Relaxed structures: P-6m2 NbN(10-10) on Pm-3n W(110)

9 cells of NbN(10-10) on 2 of W(110), with [1-219] along [1-11]; the film is strained by −1.4% and −4.6% in the plane and +1.6% along its normal. The learned potential PET-MAD placed the film on the substrate, for up to three pairs of terminations. DFT then relaxed up to 6 Å on each side of the interface, with the rest of the substrate held and the rest of the film rigid, and the same atoms of each slab alone.

The interface (45 N, 45 Nb and 64 W atoms), relaxed in r2SCAN+rVV10:
154
Lattice="5.037 7.1235 0 -5.037 7.1235 0 0 0 40.32" pbc="T T F"
W -1.25 1.777 7.318
W -3.769 8.903 7.319
W -1.25 8.9 7.318
W 1.268 8.903 7.319
W -2.52 4.515 8.005
W 2.517 4.515 8.005
W 0.004 6.162 8.007
W 0.004 13.286 8.007
W 0 3.604 8.791
W -2.514 7.077 8.79
W 2.523 7.077 8.79
W 0 10.728 8.791
W 0 0.848 9.777
W 0 7.971 9.777
W -2.518 9.837 9.778
W 2.519 9.837 9.778
W 1.259 5.341 10.648
W 1.259 12.465 10.648
W -1.259 5.343 10.651
W 3.778 5.343 10.651
W -0.001 2.677 11.527
W -2.519 8.007 11.527
W 2.517 8.007 11.527
W 0 9.8 11.527
W 0 0 12.425
W -2.519 3.562 12.425
W 2.519 3.562 12.425
W 0 7.124 12.425
W 0 4.452 13.315
W -2.518 6.233 13.315
W 2.518 6.233 13.315
W 0 11.576 13.315
W -1.259 1.781 14.206
W 1.259 1.781 14.206
W -1.259 8.904 14.206
W 1.259 8.904 14.206
W -2.518 4.452 15.096
W 2.518 4.452 15.096
W 0 6.233 15.096
W 0 13.357 15.096
W 0.005 3.548 15.993
W -2.52 7.146 15.978
W 2.516 7.138 15.993
W 0.004 10.663 15.979
W -0.008 0.859 16.914
W -0.001 7.96 16.938
W -2.514 9.85 16.938
W 2.529 9.827 16.913
W -3.776 5.343 17.707
W -1.276 5.341 17.732
W 1.261 5.343 17.745
W -1.239 12.467 17.732
W 0.033 2.691 18.618
W -2.56 7.98 18.576
W 2.491 7.995 18.619
W 0.046 9.829 18.577
W -0.087 0.206 19.835
W 2.613 10.479 19.835
W -0.096 7.446 19.945
W -2.417 10.363 19.943
W 0.026 4.762 20.146
W 2.5 5.925 20.146
W -2.58 6.015 20.202
W 0.071 11.795 20.202
N -0.386 0.596 21.816
N -1.524 6.912 21.811
N 0.64 8.416 21.801
N -3.145 9.396 21.8
N 2.918 10.093 21.816
N -0.98 10.901 21.815
N -3.771 5.344 21.878
N 0.148 4.543 22.085
N 2.384 6.145 22.085
Nb -0.117 2.556 22.578
Nb -3.487 7.36 22.621
Nb 2.649 8.133 22.578
Nb -1.252 8.906 22.605
Nb 0.982 10.452 22.622
Nb 2.115 4.159 22.711
Nb -1.811 4.92 22.696
Nb 0.417 6.53 22.711
Nb -0.694 12.893 22.696
N -1.252 1.783 24.316
N 0.985 3.348 24.375
N 3.237 4.942 24.403
N -0.704 5.747 24.403
N -4.602 6.541 24.369
N 1.548 7.34 24.376
N -2.367 8.12 24.35
N -0.137 9.692 24.351
N 2.097 11.271 24.37
Nb 0.704 1.389 25.23
Nb -0.969 3.751 25.241
Nb -2.656 6.141 25.246
Nb 3.502 6.938 25.241
Nb -0.416 7.727 25.25
Nb 1.828 9.3 25.23
Nb -2.088 10.085 25.25
Nb 0.151 11.672 25.247
Nb 1.266 5.345 25.263
N -0.412 0.595 26.963
N -2.091 2.97 26.963
N 0.148 4.553 26.963
N -3.77 5.344 26.963
N 2.386 6.136 26.963
N -1.531 6.927 26.963
N 0.707 8.51 26.963
N -3.211 9.302 26.963
N -0.972 10.885 26.963
Nb -0.134 2.575 27.838
Nb 2.105 4.157 27.838
Nb -1.813 4.949 27.838
Nb 0.426 6.532 27.838
Nb -3.492 7.324 27.838
Nb 2.664 8.115 27.838
Nb -1.254 8.906 27.838
Nb 0.985 10.489 27.838
Nb -0.694 12.864 27.838
N -1.254 1.784 29.562
N 0.985 3.367 29.562
N -2.933 4.158 29.562
N 3.224 4.95 29.562
N -0.694 5.741 29.562
N -4.612 6.533 29.562
N 1.545 7.324 29.562
N -2.373 8.116 29.562
N -0.134 9.699 29.562
Nb 0.706 1.387 30.438
Nb -0.973 3.762 30.438
Nb 1.265 5.345 30.438
Nb -2.652 6.136 30.438
Nb 3.504 6.928 30.438
Nb -0.414 7.719 30.438
Nb 1.825 9.302 30.438
Nb -2.093 10.094 30.438
Nb 0.146 11.677 30.438
N -0.414 0.595 32.136
N -2.093 2.97 32.136
N 0.146 4.553 32.136
N -3.772 5.344 32.136
N 2.384 6.136 32.136
N -1.533 6.927 32.136
N 0.706 8.51 32.136
N -3.212 9.302 32.136
N -0.974 10.885 32.136
Nb -0.131 2.578 33.026
Nb 2.108 4.161 33.026
Nb -1.81 4.952 33.026
Nb 0.429 6.535 33.026
Nb -3.489 7.327 33.026
Nb 2.667 8.118 33.026
Nb -1.25 8.909 33.026
Nb 0.988 10.492 33.026
Nb -0.691 12.867 33.026

The strained slab of P-6m2 NbN(10-10) alone (45 N and 45 Nb atoms), relaxed in r2SCAN+rVV10:
90
Lattice="5.037 7.1235 0 -5.037 7.1235 0 0 0 25.6" pbc="T T F"
N -0.4 0.599 7.261
N -2.08 2.973 7.261
N 0.159 4.557 7.261
N -3.759 5.348 7.26
N 2.397 6.139 7.261
N -1.52 6.931 7.261
N 0.719 8.514 7.261
N -3.199 9.305 7.261
N -0.96 10.888 7.261
Nb -0.121 2.579 7.897
Nb 2.118 4.161 7.897
Nb -1.8 4.953 7.897
Nb 0.439 6.536 7.897
Nb -3.479 7.327 7.897
Nb 2.677 8.119 7.897
Nb -1.24 8.91 7.897
Nb 0.998 10.493 7.897
Nb -0.681 12.868 7.897
N -1.241 1.788 9.659
N 0.998 3.371 9.66
N -2.92 4.162 9.659
N 3.237 4.954 9.659
N -0.681 5.745 9.659
N -4.599 6.537 9.659
N 1.558 7.328 9.659
N -2.36 8.12 9.659
N -0.121 9.703 9.659
Nb 0.718 1.392 10.535
Nb -0.961 3.766 10.535
Nb 1.278 5.349 10.535
Nb -2.64 6.141 10.535
Nb 3.517 6.932 10.535
Nb -0.401 7.724 10.535
Nb 1.838 9.307 10.535
Nb -2.08 10.098 10.535
Nb 0.159 11.681 10.535
N -0.402 0.602 12.266
N -2.081 2.977 12.266
N 0.158 4.56 12.266
N -3.76 5.351 12.266
N 2.397 6.143 12.266
N -1.521 6.934 12.266
N 0.718 8.517 12.266
N -3.2 9.309 12.266
N -0.961 10.892 12.266
Nb -0.124 2.581 13.141
Nb 2.115 4.164 13.141
Nb -1.803 4.956 13.141
Nb 0.436 6.539 13.141
Nb -3.482 7.33 13.141
Nb 2.675 8.122 13.141
Nb -1.243 8.913 13.141
Nb 0.996 10.496 13.141
Nb -0.683 12.871 13.141
N -1.243 1.79 14.866
N 0.995 3.373 14.866
N -2.922 4.165 14.866
N 3.234 4.956 14.866
N -0.684 5.748 14.866
N -4.601 6.54 14.866
N 1.555 7.331 14.866
N -2.363 8.123 14.866
N -0.124 9.706 14.866
Nb 0.716 1.394 15.742
Nb -0.963 3.769 15.742
Nb 1.276 5.352 15.742
Nb -2.642 6.143 15.742
Nb 3.514 6.935 15.742
Nb -0.403 7.726 15.742
Nb 1.835 9.309 15.742
Nb -2.082 10.101 15.742
Nb 0.156 11.684 15.742
N -0.403 0.602 17.439
N -2.082 2.977 17.439
N 0.156 4.56 17.439
N -3.761 5.351 17.439
N 2.395 6.142 17.439
N -1.523 6.934 17.439
N 0.716 8.517 17.439
N -3.202 9.309 17.439
N -0.963 10.892 17.439
Nb -0.121 2.584 18.33
Nb 2.118 4.167 18.33
Nb -1.8 4.959 18.33
Nb 0.439 6.542 18.33
Nb -3.479 7.333 18.33
Nb 2.678 8.125 18.33
Nb -1.24 8.916 18.33
Nb 0.999 10.499 18.33
Nb -0.68 12.874 18.33

The interface (45 N, 45 Nb and 64 W atoms), relaxed in r2SCAN+rVV10:
154
Lattice="5.037 7.1235 0 -5.037 7.1235 0 0 0 40.32" pbc="T T F"
W 0.009 6.944 6.986
W 0.009 14.067 6.986
W -2.505 6.503 7.665
W 2.532 6.503 7.665
W 0.01 4.253 7.849
W 0.01 11.376 7.849
W -3.772 8.875 8.684
W -1.254 8.877 8.685
W 1.265 8.875 8.684
W 3.783 8.877 8.685
W -2.516 4.447 9.267
W 2.521 4.447 9.267
W 0.005 6.198 9.39
W 0.005 13.322 9.39
W -2.516 7.099 10.335
W 2.521 7.099 10.335
W 0.002 3.551 10.363
W 0.002 10.674 10.363
W -0.002 0.864 11.227
W -0.002 7.988 11.227
W -2.52 9.826 11.207
W 2.517 9.826 11.207
W -1.26 5.334 12.077
W 1.261 5.332 12.075
W -1.26 12.458 12.077
W 1.261 12.455 12.075
W 0 2.671 12.981
W -2.518 8.014 12.981
W 2.519 8.014 12.981
W 0 9.795 12.981
W 0 0 13.871
W -2.519 3.562 13.871
W 2.519 3.562 13.871
W 0 7.124 13.871
W 0 4.452 14.762
W -2.518 6.233 14.762
W 2.518 6.233 14.762
W 0 11.576 14.762
W 1.253 1.772 15.644
W -1.253 1.783 15.664
W -1.252 8.908 15.652
W 1.259 8.902 15.651
W -2.536 4.428 16.538
W 2.52 4.407 16.541
W 0.001 6.273 16.504
W -0.007 13.389 16.525
W -0.011 3.564 17.414
W -2.525 7.149 17.386
W 2.527 7.125 17.354
W -0.033 10.652 17.455
W -2.537 9.619 18.318
W 2.508 9.713 18.341
W 0.022 8.025 18.424
W -0.011 0.931 18.451
W 1.249 5.406 19.041
W -1.231 5.485 19.041
W 1.231 12.502 19.017
W 3.787 5.429 19.089
W 2.486 7.789 20.088
W -0.03 2.81 20.21
W -2.386 7.791 20.273
W -0.033 9.748 20.347
W 2.498 3.662 20.586
W -2.568 3.813 20.635
N -1.083 8.642 21.992
N -3.29 7.126 22.125
N 2.811 7.853 22.121
N 1.135 10.265 22.138
N 0.032 2.342 22.206
N -1.688 4.653 22.33
N 0.59 6.26 22.294
N -0.545 12.63 22.29
N 2.262 3.914 22.469
Nb -1.353 6.659 22.919
Nb 4.792 7.457 22.896
Nb 0.858 8.233 22.917
Nb 0.287 4.326 22.999
Nb 2.544 5.906 22.964
Nb -3.043 9.036 22.993
Nb 3.119 9.802 23.027
Nb -0.801 10.649 23.022
Nb 1.395 12.259 22.965
N -0.812 3.511 24.723
N 1.419 5.103 24.719
N -2.504 5.896 24.691
N 3.66 6.69 24.68
N -0.267 7.477 24.674
N -4.176 8.257 24.681
N 1.974 9.047 24.689
N -1.926 9.829 24.719
N 0.314 11.433 24.713
Nb 1.144 3.116 25.583
Nb -0.541 5.499 25.574
Nb 1.697 7.077 25.569
Nb -2.216 7.862 25.57
Nb 3.944 8.65 25.569
Nb 0.028 9.444 25.572
Nb 2.262 11.035 25.581
Nb -1.657 11.831 25.581
Nb 0.578 13.415 25.568
N 0.023 2.327 27.296
N 2.261 3.91 27.296
N -1.656 4.702 27.296
N 0.582 6.285 27.296
N -3.335 7.076 27.296
N 2.821 7.868 27.296
N -1.097 8.659 27.296
N 1.142 10.242 27.296
N -0.537 12.617 27.296
Nb 0.301 4.306 28.171
Nb 2.539 5.889 28.171
Nb -1.378 6.681 28.171
Nb 4.778 7.472 28.171
Nb 0.86 8.264 28.171
Nb -3.057 9.055 28.171
Nb 3.099 9.847 28.171
Nb -0.819 10.638 28.171
Nb 1.42 12.221 28.171
N -0.819 3.515 29.896
N 1.42 5.098 29.896
N -2.498 5.89 29.896
N 3.658 6.681 29.896
N -0.259 7.473 29.896
N -4.177 8.264 29.896
N 1.979 9.056 29.896
N -1.938 9.847 29.896
N 0.3 11.43 29.896
Nb 1.14 3.119 30.771
Nb -0.539 5.494 30.771
Nb 1.7 7.077 30.771
Nb -2.218 7.868 30.771
Nb 3.939 8.659 30.771
Nb 0.021 9.451 30.771
Nb 2.26 11.034 30.771
Nb -1.658 11.825 30.771
Nb 0.581 13.409 30.771
N 0.021 2.327 32.469
N 2.26 3.91 32.469
N -1.658 4.701 32.469
N 0.581 6.284 32.469
N -3.337 7.076 32.469
N 2.819 7.867 32.469
N -1.098 8.659 32.469
N 1.14 10.242 32.469
N -0.539 12.616 32.469
Nb 0.304 4.309 33.359
Nb 2.542 5.892 33.359
Nb -1.375 6.684 33.359
Nb 4.781 7.475 33.359
Nb 0.863 8.267 33.359
Nb -3.054 9.058 33.359
Nb 3.102 9.85 33.359
Nb -0.816 10.641 33.359
Nb 1.423 12.224 33.359
